Relaxed point defects in Al2Ge2O7 (C2/c)

Each is one defect in a periodic cell, named by the atoms that it adds and removes. Nearby atoms may have rearranged, and its site needn't be the most stable one. Unless it was free, the lattice is the bulk crystal's, which may come from another functional.

Ge in place of one Al atom (Al31Ge33O112, charge +1), relaxed in r2SCAN+rVV10:
176
Lattice="-3.7121 7.7276 -9.0862 -3.7121 -7.7276 -9.0862 -14.221 0 -0.0127" pbc="T T T"
O -16.967 -0.528 -17.3
O -9.86 -0.515 -17.287
O -14.186 0.598 -17.226
O -7.084 0.589 -17.196
O -18.943 1.266 -15.884
O -11.826 1.264 -15.9
Ge -6.699 -1.971 -15.509
Ge -13.81 -1.946 -15.497
Ge -17.35 1.922 -15.497
Ge -10.269 1.96 -15.519
O -17.895 -1.755 -14.808
O -10.798 -1.757 -14.805
O -14.332 2.101 -14.802
O -7.211 2.105 -14.799
O -16.583 0.603 -14.587
O -9.48 0.597 -14.602
O -13.805 -0.533 -14.513
O -6.64 -0.532 -14.485
Al -18.486 -3.273 -13.816
Al -11.394 -3.291 -13.814
Al -14.933 0.585 -13.815
Ge -7.828 0.578 -13.826
Al -17.528 -0.59 -13.46
Al -13.98 3.273 -13.459
Al -6.842 3.313 -13.455
Al -10.47 -0.623 -13.448
O -15.106 -3.338 -12.76
O -8 -3.337 -12.766
O -18.666 0.532 -12.773
O -11.538 0.544 -12.774
O -15.105 4.391 -12.76
O -12.332 -4.477 -12.684
O -5.217 -4.469 -12.679
O -15.882 -0.607 -12.688
O -8.775 -0.635 -12.709
O -12.33 3.259 -12.688
O -5.214 3.252 -12.682
O -7.99 4.376 -12.732
O -18.136 -2.102 -12.475
O -11.033 -2.116 -12.465
O -7.471 1.742 -12.468
O -14.576 1.754 -12.471
Ge -7.983 -1.957 -11.751
Ge -15.11 -1.926 -11.779
Ge -18.65 1.938 -11.779
Ge -11.568 1.945 -11.774
O -17.088 -5.128 -11.361
O -9.976 -5.136 -11.364
O -13.529 -1.271 -11.371
O -6.417 -1.26 -11.391
O -17.079 2.596 -11.366
O -9.972 2.588 -11.396
Ge -15.508 -5.784 -10.96
Ge -8.401 -5.795 -10.951
Ge -4.835 -1.914 -10.953
Ge -15.498 1.938 -10.959
Ge -11.953 5.801 -10.955
Ge -4.841 5.803 -10.95
Ge -11.96 -1.933 -10.945
Ge -8.422 1.939 -10.922
O -12.479 -5.975 -10.259
O -5.362 -5.968 -10.251
O -16.034 -2.107 -10.266
O -8.923 -2.116 -10.258
O -12.475 1.754 -10.261
O -5.37 1.752 -10.262
O -16.032 5.62 -10.259
O -8.924 5.614 -10.258
O -18.286 -0.598 -10.056
O -11.176 -0.61 -10.051
O -14.734 -4.47 -10.043
O -7.624 -4.471 -10.043
O -11.952 -3.343 -9.965
O -4.855 -3.322 -9.97
O -15.506 0.529 -9.975
O -8.399 0.496 -10
O -7.619 3.248 -10.047
O -14.73 3.254 -10.043
O -11.953 4.384 -9.977
O -4.844 4.395 -9.96
Al -13.085 -4.461 -9.273
Al -5.973 -4.451 -9.28
Al -16.635 -0.588 -9.282
Al -9.536 -0.6 -9.267
Al -13.082 3.272 -9.27
Al -5.966 3.268 -9.272
Al -16.643 7.132 -9.287
Al -9.532 7.131 -9.272
Al -12.124 -7.143 -8.915
Al -5.016 -7.14 -8.914
Al -15.672 -3.267 -8.921
Al -8.567 -3.283 -8.902
Al -12.121 0.588 -8.913
Al -5.008 0.591 -8.907
Al -15.671 4.449 -8.92
Al -8.572 4.453 -8.911
O -16.813 -4.387 -8.226
O -9.691 -4.404 -8.211
O -13.243 -0.536 -8.221
O -6.136 -0.537 -8.222
O -10.467 0.605 -8.152
O -9.69 3.319 -8.228
O -16.808 3.353 -8.198
O -6.918 4.468 -8.15
O -14.028 -3.261 -8.143
O -6.915 -3.271 -8.13
O -3.359 0.61 -8.14
O -14.028 4.47 -8.144
O -12.729 -5.626 -7.927
O -5.604 -5.613 -7.921
O -16.283 -1.756 -7.936
O -9.172 -1.764 -7.927
O -12.725 2.103 -7.927
O -5.616 2.107 -7.925
O -16.285 5.978 -7.925
O -9.17 5.966 -7.923
Ge -16.782 -5.808 -7.273
Ge -9.705 -5.814 -7.229
Ge -13.25 -1.945 -7.233
Ge -6.139 -1.942 -7.229
Ge -16.805 1.923 -7.235
Ge -9.698 1.918 -7.228
Ge -13.253 5.787 -7.232
Ge -6.174 5.793 -7.237
O -11.672 -2.603 -6.826
O -4.561 -2.6 -6.812
O -15.228 1.27 -6.827
O -8.116 1.264 -6.833
O -11.676 5.129 -6.823
O -4.592 5.177 -6.768
Ge -10.096 -1.947 -6.412
Ge -2.984 -1.93 -6.413
Ge -13.648 1.921 -6.415
Ge -6.541 1.919 -6.412
O -14.173 -1.757 -5.72
O -7.06 -1.765 -5.715
O -10.622 2.101 -5.718
O -3.509 2.11 -5.709
O -16.428 -3.257 -5.516
O -9.316 -3.264 -5.505
O -12.876 0.604 -5.502
O -5.766 0.603 -5.5
O -16.438 4.485 -5.488
O -9.325 4.462 -5.502
O -13.653 -4.396 -5.428
O -6.525 -4.406 -5.392
O -10.101 -0.533 -5.431
O -2.986 -0.529 -5.42
O -13.658 3.334 -5.433
O -6.546 3.337 -5.436
Al -14.772 -3.269 -4.739
Al -7.673 -3.271 -4.726
Al -11.227 0.585 -4.731
Al -4.118 0.589 -4.727
Al -13.819 -0.59 -4.373
Al -6.71 -0.594 -4.368
Al -10.269 3.266 -4.369
Al -3.153 3.26 -4.355
O -14.948 0.526 -3.672
O -7.837 0.525 -3.673
O -12.172 -0.607 -3.597
O -5.059 -0.614 -3.602
O -14.427 -2.109 -3.387
O -7.315 -2.11 -3.381
O -10.874 1.752 -3.383
O -3.762 1.751 -3.376
Ge -11.397 -1.926 -2.69
Ge -4.288 -1.921 -2.681
Ge -14.948 1.941 -2.695
Ge -7.844 1.933 -2.685
O -9.821 -1.271 -2.274
O -2.709 -1.273 -2.271
O -14.581 -0.609 -0.956
O -7.468 -0.612 -0.954
O -11.815 0.546 -0.868
O -4.689 0.523 -0.878

Al in place of one Ge atom (Al33Ge31O112, charge -1), relaxed in r2SCAN+rVV10:
176
Lattice="-3.7121 7.7276 -9.0862 -3.7121 -7.7276 -9.0862 -14.221 0 -0.0127" pbc="T T T"
O -16.955 -0.532 -17.302
O -9.844 -0.529 -17.294
O -14.177 0.605 -17.233
O -7.068 0.607 -17.235
O -18.937 1.271 -15.924
O -11.821 1.266 -15.913
Ge -13.795 -1.952 -15.516
Ge -6.7 -1.923 -15.485
Ge -17.361 1.92 -15.501
Ge -10.242 1.921 -15.494
O -17.883 -1.758 -14.809
O -10.78 -1.749 -14.794
O -14.323 2.104 -14.804
O -7.234 2.117 -14.823
O -16.582 0.604 -14.591
O -9.473 0.613 -14.577
O -13.815 -0.538 -14.532
O -6.7 -0.509 -14.51
Al -18.496 -3.272 -13.826
Al -11.38 -3.267 -13.812
Al -14.929 0.585 -13.823
Al -7.82 0.617 -13.779
Al -17.523 -0.595 -13.46
Al -13.963 3.266 -13.45
Al -10.424 -0.577 -13.445
Al -6.879 3.233 -13.423
O -15.101 -3.345 -12.755
O -18.643 0.526 -12.766
O -11.572 0.528 -12.759
O -15.098 4.387 -12.76
O -7.986 4.433 -12.826
O -12.325 -4.475 -12.685
O -5.215 -4.474 -12.685
O -7.983 -3.335 -12.738
O -15.873 -0.617 -12.694
O -8.773 -0.626 -12.704
O -12.323 3.254 -12.684
O -5.206 3.261 -12.68
O -18.133 -2.113 -12.476
O -11.029 -2.108 -12.462
O -14.59 1.751 -12.476
O -7.457 1.762 -12.467
Ge -15.102 -1.931 -11.775
Ge -8.004 -1.911 -11.762
Ge -18.673 1.937 -11.78
Ge -11.497 1.949 -11.767
O -17.083 -5.138 -11.374
O -9.972 -5.138 -11.36
O -13.528 -1.28 -11.356
O -6.413 -1.279 -11.367
O -17.086 2.587 -11.376
O -9.938 2.552 -11.381
Ge -15.504 -5.79 -10.96
Ge -8.392 -5.79 -10.952
Ge -4.84 -1.927 -10.95
Ge -15.51 1.935 -10.963
Al -8.366 1.939 -10.951
Ge -11.945 5.799 -10.954
Ge -11.942 -1.922 -10.947
Ge -4.847 5.79 -10.947
O -12.475 -5.976 -10.259
O -5.363 -5.975 -10.258
O -16.031 -2.111 -10.263
O -8.933 -2.127 -10.263
O -12.471 1.755 -10.265
O -5.35 1.754 -10.251
O -16.026 5.617 -10.263
O -8.93 5.623 -10.27
O -7.62 3.269 -10.05
O -14.73 -4.475 -10.045
O -7.619 -4.478 -10.035
O -11.957 -3.344 -9.976
O -4.841 -3.344 -9.973
O -18.29 -0.614 -10.046
O -11.176 -0.62 -10.022
O -15.518 0.524 -9.976
O -8.423 0.546 -9.973
O -14.736 3.251 -10.046
O -11.96 4.402 -9.954
O -4.845 4.386 -9.957
Al -13.081 -4.458 -9.275
Al -5.971 -4.457 -9.269
Al -16.645 -0.594 -9.275
Al -9.496 -0.563 -9.282
Al -13.08 3.259 -9.288
Al -6.012 3.273 -9.288
Al -16.641 7.132 -9.283
Al -9.522 7.127 -9.278
Al -12.114 -7.141 -8.912
Al -5.009 -7.141 -8.909
Al -15.673 -3.272 -8.915
Al -8.566 -3.269 -8.912
Al -12.112 0.589 -8.92
Al -5.02 0.596 -8.908
Al -8.547 4.418 -8.95
Al -15.674 4.451 -8.915
O -16.799 -4.399 -8.235
O -9.688 -4.395 -8.214
O -13.253 -0.522 -8.214
O -6.124 -0.533 -8.197
O -16.799 3.333 -8.217
O -9.696 3.363 -8.173
O -14.023 -3.255 -8.149
O -6.913 -3.255 -8.147
O -10.486 0.594 -8.114
O -3.365 0.608 -8.137
O -14.025 4.465 -8.148
O -6.916 4.473 -8.119
O -12.724 -5.623 -7.928
O -5.615 -5.623 -7.928
O -16.287 -1.761 -7.928
O -9.164 -1.756 -7.927
O -12.731 2.106 -7.929
O -5.626 2.111 -7.925
O -16.284 5.971 -7.931
O -9.165 5.962 -7.939
Ge -16.81 -5.804 -7.24
Ge -9.687 -5.808 -7.231
Ge -13.249 -1.937 -7.236
Ge -6.14 -1.947 -7.222
Ge -16.81 1.921 -7.237
Ge -9.692 1.92 -7.242
Ge -13.247 5.78 -7.237
Ge -6.146 5.787 -7.22
O -11.671 -2.591 -6.823
O -4.56 -2.606 -6.829
O -15.231 1.268 -6.824
O -8.124 1.267 -6.787
O -11.672 5.129 -6.818
O -4.561 5.142 -6.811
Ge -2.986 -1.961 -6.395
Ge -10.087 -1.94 -6.419
Ge -13.65 1.92 -6.419
Ge -6.541 1.928 -6.412
O -14.172 -1.759 -5.72
O -7.061 -1.758 -5.709
O -10.614 2.103 -5.717
O -3.506 2.106 -5.709
O -6.551 -4.378 -5.454
O -16.424 -3.276 -5.512
O -9.319 -3.258 -5.501
O -12.878 0.606 -5.499
O -5.765 0.613 -5.492
O -16.434 4.481 -5.503
O -9.318 4.475 -5.49
O -13.65 -4.393 -5.437
O -10.1 -0.541 -5.417
O -2.994 -0.534 -5.43
O -13.659 3.332 -5.434
O -6.543 3.336 -5.418
Al -14.785 -3.28 -4.736
Al -7.672 -3.281 -4.72
Al -11.223 0.59 -4.739
Al -4.116 0.586 -4.724
Al -13.818 -0.596 -4.371
Al -6.703 -0.591 -4.364
Al -10.259 3.269 -4.375
Al -3.156 3.277 -4.363
O -14.946 0.527 -3.68
O -7.833 0.525 -3.666
O -12.167 -0.611 -3.604
O -5.058 -0.602 -3.591
O -14.428 -2.11 -3.389
O -7.314 -2.105 -3.38
O -10.869 1.752 -3.385
O -3.757 1.755 -3.378
Ge -11.391 -1.928 -2.692
Ge -4.289 -1.94 -2.691
Ge -14.951 1.939 -2.697
Ge -7.839 1.939 -2.686
O -9.814 -1.274 -2.277
O -2.71 -1.277 -2.274
O -14.577 -0.615 -0.967
O -7.464 -0.607 -0.956
O -11.798 0.523 -0.894
O -4.687 0.529 -0.879
